Relaxed structures from a DFT study of an O vacancy holding one H in amorphous InGaZnO4

They can include metastable forms and reference structures, such as a clean host or a free molecule. Learned potentials proposed many of the starting structures, and made any amorphous part.

A periodic cell (Ga24HIn24O95Zn24, charge +1), relaxed in HSE06:
168
Lattice="12.747 0 0 0 12.747 0 0 0 12.747" pbc="T T T"
O 2.604 4.318 0.043
O 2.675 9.625 -0.001
In 8.71 1.841 0.119
O 6.822 2.94 0.085
In 7.014 10.101 0.08
O 9.897 3.507 0.228
O 8.271 12.355 0.218
O 6.778 5.741 0.294
O 3.815 6.933 0.31
O 10.416 6.983 0.341
Zn 5.107 2.036 0.477
Ga 10.006 11.54 0.486
O 11.29 0.129 0.646
O 5.942 8.354 0.587
O 9.002 9.63 0.591
In 3.389 11.623 0.643
In 0.315 3.238 0.775
O 1.003 6.693 1.149
O 1.58 12.618 1.121
Zn 3.92 8.682 1.31
O 4.034 0.788 1.52
O 12.581 10.354 1.499
Zn 6.742 4.268 1.731
Zn 6.954 7.115 1.678
Zn 3.437 4.08 1.789
Zn 10.212 4.049 2.006
O 1.864 2.953 2.242
O 5.122 3.248 2.178
Ga 10.302 6.985 2.156
O 7.028 10.414 2.245
Zn 12.402 12.259 2.158
O 8.26 1.707 2.253
O 11.703 2.797 2.321
Ga 2.223 1.115 2.369
O 9.658 11.444 2.419
In 7.807 12.463 2.356
O 3.937 10.489 2.514
O 11.28 5.56 2.66
O 8.515 7.33 2.721
O 8.351 4.51 2.835
In 8.93 9.464 2.761
O 10.826 8.539 2.977
In 1.488 6.929 3.124
O 3.4 7.907 3.054
Zn 5.11 1.538 3.217
O 6.152 6.14 3.23
Ga 12.229 9.662 3.156
O 0.586 0.836 3.418
O 3.026 5.254 3.394
Ga 5.563 10.602 3.366
O 6.028 12.44 3.617
Ga 4.436 6.517 3.718
O 0.977 8.883 3.92
Zn 2.625 9.89 3.859
O 3.26 1.491 3.985
Ga 11.988 2.22 4.037
O 11.769 11.219 4.02
In 8.379 2.791 4.086
Ga 7.963 5.936 4.17
In 2.349 3.467 4.478
In 9.842 12.182 4.571
In 11.437 5.279 4.706
O 10.29 3.385 4.755
O 5.974 9.579 4.783
O 6.573 1.946 4.876
O 0.517 6.349 4.878
O 8.744 9.661 4.876
Zn 0.279 12.39 4.927
O 0.333 3.466 5.001
O 9.666 6.353 4.961
H 7.772 9.73 5.003
O 2.28 11.518 4.998
O 11.28 0.924 5.162
Ga 6.631 0.131 5.402
Ga 3.193 0.328 5.416
O 7.542 4.484 5.432
O 4.473 6.975 5.482
Zn 5.852 3.513 5.848
O 3.951 3.621 5.79
O 7.39 7.122 5.915
Ga 5.827 8.177 5.927
O 4.832 12.585 6.027
In 9.497 8.053 6.143
O 11.48 8.887 6.111
In 0.529 7.909 6.223
O 2.232 1.312 6.624
Zn 3.782 5.54 6.575
Zn 9.743 3.794 6.673
O 2.163 9.073 6.736
O 10.094 11.719 6.675
Zn 1.787 10.907 6.835
O 0.129 12.035 6.838
O 11.485 4.92 6.87
Ga 0.252 3.826 6.998
Zn 11.627 10.527 7.043
O 1.961 4.534 7.057
Ga 7.316 5.605 7.096
O 7.135 12.205 7.093
In 10.924 0.838 7.343
O 5.62 4.908 7.377
O 9.352 2.106 7.583
O 12.568 2.142 7.614
O 5.527 8.809 7.611
Ga 8.618 11.302 7.704
In 3.171 2.849 7.819
O 8.433 9.459 7.799
Ga 1.053 0.609 8
O 8.677 4.742 8.028
O 10.162 7.185 8.017
In 5.198 12.353 8.05
O 3.461 6.781 8.225
O 0.328 7.164 8.312
In 3.587 8.885 8.271
O 4.763 1.646 8.364
Ga 11.611 5.939 8.542
O 2.18 11.904 8.462
O 7.019 6.742 8.815
Zn 10.001 8.954 8.926
O 0.167 4.485 8.995
O 11.662 9.957 8.997
In 1.842 5.712 9.083
O 11.978 0.312 9.249
In 5.105 5.871 9.203
O 4.564 10.722 9.18
O 1.811 1.828 9.313
In 6.853 8.835 9.306
O 9.399 11.741 9.306
In 8.763 2.86 9.446
O 3.448 4.311 9.377
In 8.919 6.277 9.601
Zn 0.267 8.581 9.756
O 2.16 9.341 9.803
In 12.609 2.518 9.906
O 6.707 3.276 9.934
Ga 5.564 1.898 10.007
Ga 11.266 11.512 10.029
O 6.104 0.121 10.057
Ga 2.059 11.184 10.143
O 10.72 3.122 10.205
O 10.9 5.973 10.286
O 8.863 8.269 10.399
O 5.06 7.857 10.559
Zn 8.08 12.297 10.633
O 6.919 10.419 10.712
Ga 5.169 11.418 10.814
O 8.606 1.369 10.888
Zn 2.553 1.293 11.047
O 8.629 4.726 10.951
O 1.993 6.7 10.954
O 0.483 11.327 11.127
Zn 3.697 4.008 11.248
O 5.301 5.204 11.158
O 3.241 12.171 11.196
Zn 3.159 8.353 11.258
O 4.312 2.147 11.401
Ga 10.567 4.445 11.493
Ga 6.947 4.321 11.586
O 12.35 8.404 11.594
O 10.543 10.816 11.591
O 0.755 1.917 11.854
In 10.233 8.704 11.925
Ga 5.446 6.857 12.174
Zn 0.165 0.09 12.343
O 12.315 4.675 12.27
Zn 12.261 6.612 12.516
Zn 0.639 9.793 12.612
O 5.298 11.274 12.632
Ga 2.225 6.106 12.671

A periodic cell (Ga24HIn24O95Zn24, charge +1), relaxed in r2SCAN:
168
Lattice="12.747 0 0 0 12.747 0 0 0 12.747" pbc="T T T"
O 2.582 4.348 0.018
O 6.825 2.96 0.122
In 7.036 10.13 0.129
In 8.727 1.84 0.16
O 9.986 3.472 0.202
O 3.773 7.029 0.193
O 8.264 12.294 0.243
O 6.782 5.774 0.274
O 10.394 6.944 0.331
Zn 5.085 2.078 0.472
O 5.954 8.37 0.546
Ga 10.016 11.487 0.568
In 3.337 11.637 0.645
O 11.255 0.122 0.705
O 9.049 9.655 0.699
In 0.179 3.201 0.792
O 0.979 6.719 1.117
O 1.486 12.589 1.163
Zn 3.836 8.717 1.284
O 3.917 0.86 1.443
O 12.496 10.295 1.448
Zn 6.965 7.166 1.648
Zn 3.345 4.05 1.763
Zn 6.674 4.356 1.762
Zn 10.171 4.059 1.992
O 5.066 3.305 2.149
O 1.769 2.947 2.233
Ga 10.327 6.979 2.152
Zn 12.389 12.208 2.191
O 8.315 1.672 2.275
O 6.998 10.346 2.34
Ga 2.165 1.117 2.369
O 11.595 2.746 2.365
O 3.835 10.448 2.396
In 7.726 12.453 2.35
O 11.291 5.53 2.649
O 9.598 11.511 2.569
O 8.518 7.329 2.717
O 8.355 4.543 2.793
In 8.929 9.444 2.882
O 3.398 7.809 2.98
O 10.886 8.498 3.003
In 1.471 6.855 3.11
Ga 12.356 9.563 3.125
Zn 5.05 1.615 3.169
O 6.15 6.104 3.153
Ga 5.436 10.648 3.281
O 2.988 5.192 3.391
O 5.848 12.504 3.414
O 0.543 0.829 3.478
Ga 4.427 6.439 3.67
O 3.232 1.474 3.979
In 8.346 2.837 4.05
O 1.081 8.82 3.97
O 11.941 11.141 3.988
Ga 11.886 2.123 4.072
Ga 7.966 5.99 4.155
Zn 2.968 9.608 4.154
In 2.279 3.43 4.504
O 6.504 2.018 4.738
In 11.401 5.248 4.715
O 5.088 9.548 4.691
In 9.989 11.754 4.681
O 10.232 3.365 4.811
O 0.509 6.274 4.883
O 8.95 9.847 4.912
Zn 0.496 12.268 4.884
O 0.246 3.404 5.012
O 9.662 6.393 4.968
O 2.43 11.482 5.021
O 11.042 0.827 5.118
Ga 6.782 0.14 5.162
Ga 3.346 0.298 5.417
O 7.53 4.54 5.407
O 4.457 6.902 5.435
Zn 5.836 3.545 5.796
O 3.936 3.594 5.776
O 7.335 7.214 5.797
Ga 5.731 8.229 5.827
O 5.041 12.594 6.026
In 9.516 8.176 6.078
O 11.551 8.933 6.137
In 0.579 7.913 6.15
Zn 3.756 5.514 6.542
O 2.317 1.252 6.624
O 2.265 9.057 6.638
Zn 9.655 3.75 6.684
Zn 1.879 10.89 6.842
O 10.157 11.665 6.814
O 0.194 12.026 6.79
O 11.421 4.88 6.881
Ga 0.214 3.818 6.993
O 1.935 4.516 7.01
Ga 7.3 5.676 7.039
Zn 11.758 10.509 7.156
In 10.911 0.846 7.308
O 5.623 4.906 7.329
O 5.551 8.863 7.531
O 7.359 12.505 7.509
H 7.816 0.631 7.608
O 9.198 1.995 7.594
O 12.571 2.106 7.563
In 3.173 2.845 7.798
O 8.414 9.475 7.877
Ga 8.729 11.264 7.897
Ga 1.077 0.586 7.984
O 8.627 4.729 8.008
O 10.134 7.202 7.972
In 5.182 12.399 8.087
O 3.469 6.77 8.187
O 0.329 7.153 8.267
In 3.626 8.877 8.257
O 4.793 1.684 8.371
Ga 11.589 5.947 8.495
O 2.233 11.892 8.468
O 7.012 6.765 8.746
O 0.154 4.46 8.968
In 1.831 5.703 9.041
Zn 10.029 8.91 8.96
O 11.685 9.924 9.058
O 12.018 0.293 9.224
In 5.116 5.836 9.168
O 4.65 10.709 9.197
O 1.816 1.82 9.304
In 6.814 8.865 9.316
O 3.45 4.306 9.357
In 8.718 2.878 9.474
O 9.483 11.753 9.473
In 8.897 6.28 9.576
Zn 0.29 8.508 9.758
O 2.157 9.34 9.755
In 12.598 2.487 9.895
Ga 5.542 1.926 10.046
O 6.669 3.322 9.955
O 6.081 0.157 10.124
O 10.7 3.129 10.143
Ga 11.34 11.498 10.107
O 10.895 5.985 10.248
Ga 2.055 11.174 10.155
O 8.843 8.261 10.423
O 5.072 7.894 10.491
Zn 8.078 12.29 10.727
O 6.952 10.457 10.755
O 8.569 1.381 10.926
O 1.944 6.72 10.899
Ga 5.177 11.436 10.861
O 8.629 4.728 10.958
Zn 2.525 1.304 11.068
O 0.461 11.343 11.117
Zn 3.67 4.037 11.236
O 5.28 5.235 11.155
Zn 3.15 8.356 11.227
O 3.231 12.181 11.197
O 4.273 2.179 11.41
Ga 10.573 4.453 11.45
Ga 6.936 4.348 11.619
O 12.343 8.37 11.579
O 10.6 10.788 11.675
O 0.713 1.893 11.859
In 10.224 8.701 11.955
Ga 5.448 6.901 12.134
O 12.327 4.668 12.218
Zn 0.128 0.076 12.38
Zn 12.248 6.595 12.488
Ga 2.193 6.131 12.626
Zn 0.616 9.758 12.592
O 2.618 9.653 12.657
O 5.297 11.302 12.682

A periodic cell (Ga24HIn24O95Zn24, charge +1), relaxed in HSE06:
168
Lattice="12.747 0 0 0 12.747 0 0 0 12.747" pbc="T T T"
O 2.624 4.362 0.011
O 6.813 2.966 0.109
In 7.024 10.127 0.125
In 8.698 1.857 0.16
O 9.954 3.479 0.201
O 3.773 7.046 0.154
O 6.764 5.769 0.266
O 8.261 12.309 0.251
O 10.393 6.976 0.354
Zn 5.067 2.082 0.465
O 5.964 8.365 0.538
Ga 10.002 11.5 0.56
In 3.344 11.633 0.641
O 11.268 0.096 0.715
O 9.034 9.673 0.691
In 0.175 3.185 0.787
O 0.996 6.693 1.134
O 1.506 12.592 1.154
Zn 3.837 8.716 1.276
O 3.925 0.847 1.454
O 12.552 10.282 1.481
Zn 6.96 7.151 1.647
Zn 3.331 4.051 1.777
Zn 6.666 4.35 1.751
Zn 10.172 4.064 1.985
O 5.058 3.297 2.135
O 1.762 2.936 2.211
Ga 10.308 6.992 2.171
Zn 12.405 12.186 2.189
O 8.301 1.676 2.269
O 7.001 10.354 2.333
Ga 2.171 1.117 2.365
O 11.602 2.754 2.36
O 3.853 10.448 2.394
In 7.736 12.456 2.351
O 9.592 11.513 2.573
O 11.26 5.54 2.666
O 8.505 7.346 2.725
O 8.339 4.548 2.797
In 8.925 9.457 2.878
O 3.393 7.792 2.965
O 10.875 8.516 2.997
In 1.473 6.855 3.122
Ga 12.354 9.56 3.146
Zn 5.046 1.614 3.17
O 6.138 6.109 3.16
Ga 5.449 10.65 3.284
O 2.98 5.185 3.414
O 5.864 12.502 3.41
O 0.548 0.821 3.468
Ga 4.42 6.44 3.679
O 3.225 1.484 3.987
In 8.345 2.846 4.037
O 1.087 8.813 3.975
O 11.931 11.137 4
Ga 11.903 2.117 4.057
Zn 2.965 9.623 4.121
Ga 7.954 5.993 4.159
In 2.289 3.428 4.527
O 6.518 2.03 4.73
In 11.382 5.251 4.719
O 5.097 9.544 4.688
In 9.983 11.76 4.681
O 10.218 3.372 4.807
O 0.481 6.292 4.876
O 8.971 9.843 4.906
Zn 0.496 12.265 4.878
O 0.26 3.391 5.006
O 9.654 6.403 4.963
O 2.443 11.492 5.026
Ga 6.8 0.152 5.145
O 11.038 0.835 5.105
Ga 3.356 0.307 5.424
O 7.528 4.549 5.411
O 4.446 6.906 5.438
Zn 5.843 3.55 5.802
O 3.941 3.589 5.794
O 7.327 7.216 5.802
Ga 5.724 8.228 5.833
O 5.058 12.614 6.026
In 9.531 8.178 6.065
In 0.574 7.907 6.163
O 11.558 8.926 6.153
O 2.33 1.243 6.64
Zn 3.762 5.513 6.557
Zn 9.646 3.749 6.685
O 2.232 9.057 6.679
Zn 1.882 10.9 6.838
O 10.153 11.68 6.812
O 0.191 12.027 6.78
O 11.426 4.872 6.872
Ga 0.215 3.81 6.988
O 1.934 4.498 7.004
Ga 7.304 5.684 7.043
Zn 11.749 10.517 7.158
In 10.917 0.851 7.289
O 5.627 4.929 7.338
O 5.536 8.843 7.543
O 7.378 12.516 7.529
H 7.839 0.637 7.61
O 9.218 1.997 7.612
O 12.57 2.099 7.555
In 3.169 2.839 7.81
O 8.411 9.486 7.882
Ga 8.737 11.269 7.902
Ga 1.069 0.579 7.984
O 8.625 4.734 8.008
O 10.133 7.196 7.96
In 5.215 12.416 8.079
O 3.455 6.773 8.199
O 0.326 7.138 8.27
In 3.617 8.877 8.259
O 4.782 1.678 8.387
Ga 11.588 5.937 8.487
O 2.194 11.881 8.479
O 7.025 6.772 8.754
O 0.158 4.449 8.958
In 1.826 5.693 9.045
Zn 10.026 8.899 8.951
O 11.681 9.92 9.058
O 12.009 0.288 9.212
In 5.115 5.87 9.157
O 4.643 10.742 9.167
O 1.803 1.819 9.3
O 3.446 4.315 9.343
In 6.825 8.857 9.309
In 8.734 2.869 9.485
O 9.482 11.737 9.484
In 8.905 6.276 9.571
Zn 0.291 8.502 9.766
O 2.169 9.337 9.764
In 12.594 2.474 9.881
Ga 5.549 1.919 10.05
O 6.691 3.295 9.96
O 6.088 0.154 10.13
Ga 11.339 11.491 10.104
O 10.709 3.114 10.157
O 10.89 5.957 10.23
Ga 2.05 11.169 10.161
O 8.868 8.248 10.426
O 5.082 7.893 10.48
O 6.938 10.436 10.75
Zn 8.078 12.297 10.726
Ga 5.177 11.428 10.842
O 8.582 1.384 10.937
O 8.63 4.731 10.949
O 1.93 6.703 10.9
Zn 2.525 1.3 11.055
O 5.306 5.245 11.122
O 0.457 11.343 11.116
Zn 3.697 4.049 11.22
Zn 3.145 8.346 11.231
O 3.226 12.178 11.195
O 4.272 2.182 11.399
Ga 10.574 4.442 11.451
Ga 6.942 4.348 11.604
O 12.335 8.368 11.588
O 10.606 10.787 11.682
O 0.7 1.896 11.852
In 10.221 8.71 11.963
Ga 5.454 6.906 12.12
O 12.305 4.667 12.255
Zn 0.133 0.074 12.384
Zn 12.239 6.599 12.531
Ga 2.198 6.126 12.624
Zn 0.616 9.757 12.596
O 2.623 9.661 12.66
O 5.289 11.287 12.66

A periodic cell (Ga24HIn24O95Zn24, charge +1), relaxed in r2SCAN:
168
Lattice="12.747 0 0 0 12.747 0 0 0 12.747" pbc="T T T"
O 2.647 4.374 0.035
O 6.823 2.948 0.144
In 7.04 10.115 0.119
In 8.695 1.834 0.167
O 9.951 3.455 0.223
O 3.797 7.061 0.171
O 6.776 5.75 0.306
O 10.419 7.004 0.347
O 8.273 12.357 0.283
Zn 5.093 2.065 0.511
O 6.005 8.354 0.559
Ga 10 11.521 0.575
In 3.373 11.637 0.642
O 11.288 0.085 0.726
O 9.066 9.736 0.736
In 0.203 3.208 0.788
O 1.007 6.732 1.096
O 1.551 12.643 1.128
Zn 3.856 8.729 1.283
O 12.541 10.282 1.347
O 4.028 0.804 1.564
Zn 6.957 7.124 1.697
Zn 3.381 4.038 1.8
Zn 6.698 4.338 1.812
Zn 10.188 4.089 1.989
Zn 12.506 12.198 2.142
O 1.788 2.963 2.184
O 5.101 3.258 2.212
Ga 10.341 7.01 2.175
O 11.594 2.756 2.335
O 6.915 10.401 2.343
In 7.653 12.446 2.33
Ga 2.191 1.16 2.382
O 8.195 1.667 2.357
O 3.856 10.469 2.377
O 11.333 5.556 2.613
O 8.532 7.324 2.726
O 9.512 11.552 2.672
O 8.399 4.54 2.822
O 3.474 7.775 2.948
In 8.823 9.435 2.923
O 10.858 8.575 2.973
Ga 12.409 9.517 2.997
In 1.549 6.843 3.086
Zn 5.077 1.577 3.24
O 6.196 5.998 3.181
O 0.565 0.866 3.449
O 3.033 5.175 3.434
Ga 5.388 10.601 3.406
Ga 4.49 6.43 3.684
O 6.022 12.43 3.748
O 1.105 8.8 3.898
O 12.097 11.113 3.87
O 3.232 1.57 4.001
Ga 11.887 2.143 4.039
In 8.385 2.857 4.097
Ga 8.009 5.984 4.229
Zn 2.869 9.69 4.21
H 6.65 8.618 4.254
In 2.303 3.527 4.648
In 10.242 11.569 4.644
In 11.464 5.231 4.676
O 10.299 3.337 4.798
O 0.555 6.283 4.856
O 9.758 6.411 4.911
O 4.703 9.866 4.92
O 8.975 9.879 4.938
Zn 0.381 12.382 4.923
O 6.632 1.936 4.96
O 0.238 3.418 4.996
O 2.239 11.57 5.011
O 11.09 0.768 5.061
Ga 3.074 0.397 5.416
O 4.555 6.952 5.423
Ga 6.367 0.201 5.538
O 7.632 4.466 5.457
Ga 5.824 8.37 5.631
O 4.038 3.615 5.845
Zn 5.937 3.537 5.926
O 7.478 7.103 5.915
In 0.525 7.915 6.124
In 9.492 8.144 6.108
O 11.52 8.981 6.11
O 4.666 12.72 6.158
Zn 3.91 5.554 6.544
O 2.127 1.403 6.612
O 2.179 9.091 6.614
Zn 9.688 3.826 6.686
O 10.095 11.693 6.738
Zn 1.811 10.92 6.839
O 0.118 12.049 6.84
O 1.931 4.473 6.929
O 11.439 4.931 6.865
Ga 0.194 3.815 7
O 7.062 12.191 7.065
Ga 7.364 5.7 7.152
Zn 11.695 10.517 7.196
In 10.852 0.851 7.295
O 5.697 4.912 7.408
O 5.583 8.825 7.434
O 9.26 2.106 7.55
O 12.488 2.134 7.603
Ga 8.565 11.309 7.703
In 3.166 2.867 7.825
O 8.403 9.483 7.854
Ga 1.008 0.624 8.013
O 10.146 7.237 8.012
O 8.688 4.761 8.091
O 3.477 6.768 8.148
In 3.64 8.874 8.118
In 5.053 12.349 8.143
O 0.325 7.173 8.248
O 4.738 1.667 8.423
O 2.264 11.952 8.433
Ga 11.579 5.973 8.502
O 7.035 6.786 8.835
O 0.169 4.485 8.954
In 1.834 5.735 9.019
Zn 9.968 8.973 8.972
O 11.646 9.955 9.068
O 11.975 0.315 9.24
In 5.119 5.888 9.205
O 4.655 10.62 9.224
O 1.788 1.836 9.318
In 6.783 8.894 9.255
O 9.384 11.801 9.283
In 8.726 2.86 9.45
O 3.437 4.336 9.365
In 8.922 6.325 9.66
Zn 0.29 8.542 9.725
O 2.171 9.346 9.679
In 12.586 2.532 9.914
O 6.69 3.293 9.984
O 6.09 0.122 10.064
Ga 5.557 1.905 10.059
Ga 2.078 11.174 10.116
Ga 11.245 11.544 10.05
O 10.687 3.127 10.177
O 10.921 5.98 10.273
O 5.086 7.878 10.493
O 8.865 8.308 10.471
Zn 8.079 12.286 10.637
O 6.962 10.452 10.753
O 8.576 1.36 10.921
O 1.963 6.733 10.883
Ga 5.198 11.412 10.864
O 8.633 4.745 10.999
Zn 2.526 1.3 11.059
O 0.487 11.342 11.088
Zn 3.693 4.025 11.236
O 5.298 5.223 11.166
Zn 3.186 8.369 11.162
O 3.263 12.18 11.165
O 4.287 2.155 11.44
Ga 10.552 4.446 11.476
O 12.35 8.39 11.547
Ga 6.946 4.338 11.639
O 10.488 10.875 11.605
O 0.712 1.893 11.855
In 10.256 8.759 11.977
Ga 5.474 6.894 12.147
O 12.307 4.666 12.233
Zn 0.132 0.066 12.337
Zn 12.252 6.605 12.475
Zn 0.689 9.755 12.509
Ga 2.23 6.148 12.611
O 2.678 9.666 12.608
O 5.343 11.346 12.681

A periodic cell (Ga24HIn24O95Zn24, charge +1), relaxed in HSE06:
168
Lattice="12.747 0 0 0 12.747 0 0 0 12.747" pbc="T T T"
O 2.758 4.421 0.027
O 6.814 2.955 0.137
O 3.799 7.124 0.095
In 7.034 10.121 0.12
In 8.669 1.847 0.17
O 9.957 3.434 0.216
O 6.748 5.741 0.309
O 8.271 12.378 0.303
O 10.426 7.036 0.376
Zn 5.066 2.081 0.502
O 6.04 8.35 0.544
Ga 9.985 11.534 0.553
In 3.371 11.636 0.638
O 11.295 0.057 0.731
O 9.062 9.764 0.733
In 0.11 3.154 0.768
O 1.036 6.709 1.112
O 1.553 12.63 1.119
Zn 3.844 8.734 1.277
O 12.57 10.263 1.369
O 4.01 0.797 1.566
Zn 6.961 7.108 1.698
Zn 3.332 4.019 1.829
Zn 6.674 4.333 1.815
Zn 10.164 4.09 1.985
O 1.738 2.933 2.063
Zn 12.513 12.17 2.14
O 5.08 3.246 2.202
Ga 10.332 7.016 2.201
O 11.55 2.736 2.34
O 6.921 10.415 2.346
In 7.666 12.453 2.343
Ga 2.16 1.17 2.364
O 8.176 1.674 2.361
O 3.865 10.466 2.373
O 11.307 5.551 2.622
O 8.526 7.344 2.735
O 9.5 11.559 2.702
O 8.38 4.539 2.828
O 3.481 7.713 2.902
In 8.83 9.449 2.921
O 10.858 8.583 2.977
Ga 12.416 9.506 3.012
In 1.558 6.832 3.099
Zn 5.034 1.561 3.213
O 6.194 5.993 3.192
O 0.553 0.86 3.436
Ga 5.395 10.606 3.404
O 3.017 5.141 3.482
Ga 4.487 6.405 3.69
O 6.023 12.444 3.746
O 1.128 8.795 3.888
O 12.099 11.098 3.884
O 3.195 1.613 4.002
Ga 11.882 2.136 4.035
In 8.384 2.863 4.094
Ga 8.008 5.983 4.24
Zn 2.861 9.74 4.183
H 6.665 8.642 4.281
In 10.253 11.559 4.648
In 11.462 5.215 4.672
O 10.288 3.329 4.799
In 2.311 3.549 4.76
O 0.532 6.302 4.849
O 9.767 6.406 4.894
O 4.694 9.866 4.903
O 9.007 9.861 4.935
Zn 0.377 12.386 4.918
O 6.681 1.937 5
O 0.23 3.413 4.982
O 2.248 11.598 5.011
O 11.092 0.761 5.062
Ga 3.077 0.426 5.414
O 4.555 6.951 5.416
Ga 6.366 0.213 5.534
O 7.654 4.468 5.472
Ga 5.811 8.376 5.634
O 4.074 3.607 5.906
O 7.497 7.102 5.913
Zn 5.976 3.522 5.978
In 0.532 7.909 6.136
In 9.516 8.13 6.085
O 11.536 8.967 6.123
O 4.668 12.745 6.158
O 2.131 1.408 6.622
Zn 3.959 5.556 6.566
O 2.157 9.096 6.648
Zn 9.671 3.824 6.686
O 10.088 11.699 6.732
Zn 1.817 10.934 6.83
O 0.116 12.044 6.831
O 1.921 4.424 6.886
O 11.437 4.922 6.86
Ga 0.179 3.803 7.003
O 7.059 12.187 7.053
Ga 7.393 5.721 7.164
Zn 11.688 10.518 7.196
In 10.85 0.849 7.282
O 5.73 4.942 7.429
O 5.562 8.811 7.44
O 9.277 2.104 7.573
O 12.48 2.122 7.598
Ga 8.562 11.311 7.699
In 3.163 2.857 7.851
O 8.387 9.496 7.867
Ga 0.998 0.615 8.011
O 10.142 7.233 7.994
O 8.693 4.765 8.108
In 3.629 8.872 8.123
In 5.079 12.361 8.134
O 3.465 6.766 8.152
O 0.327 7.158 8.249
O 4.738 1.661 8.439
O 2.235 11.948 8.44
Ga 11.576 5.969 8.486
O 7.062 6.809 8.838
O 0.186 4.473 8.936
In 1.831 5.734 9.037
Zn 9.956 8.961 8.962
O 11.635 9.948 9.064
O 11.966 0.304 9.223
In 5.133 5.94 9.192
In 6.784 8.901 9.245
O 4.648 10.649 9.204
O 1.778 1.835 9.313
O 3.436 4.352 9.345
O 9.379 11.806 9.274
In 8.743 2.85 9.461
In 8.933 6.325 9.667
Zn 0.288 8.538 9.735
O 2.181 9.345 9.686
In 12.58 2.518 9.894
O 6.717 3.269 9.997
Ga 11.233 11.537 10.034
O 6.097 0.118 10.065
Ga 5.569 1.898 10.064
Ga 2.078 11.173 10.118
O 10.696 3.12 10.179
O 10.922 5.957 10.246
O 5.103 7.892 10.466
O 8.899 8.296 10.483
Zn 8.078 12.295 10.624
O 6.954 10.44 10.754
O 8.589 1.361 10.934
O 1.941 6.725 10.886
Ga 5.196 11.409 10.852
O 8.642 4.759 11.013
Zn 2.521 1.304 11.053
O 5.344 5.252 11.122
O 0.485 11.334 11.079
Zn 3.745 4.046 11.211
Zn 3.182 8.369 11.168
O 3.259 12.183 11.162
O 4.288 2.162 11.425
Ga 10.556 4.44 11.469
Ga 6.957 4.343 11.635
O 12.342 8.388 11.557
O 10.485 10.877 11.596
O 0.676 1.884 11.832
In 10.261 8.767 11.989
Ga 5.492 6.911 12.129
Zn 0.133 0.049 12.334
O 12.288 4.667 12.255
Zn 12.255 6.608 12.526
Zn 0.685 9.76 12.51
Ga 2.252 6.152 12.61
O 2.675 9.689 12.611
O 5.332 11.332 12.668
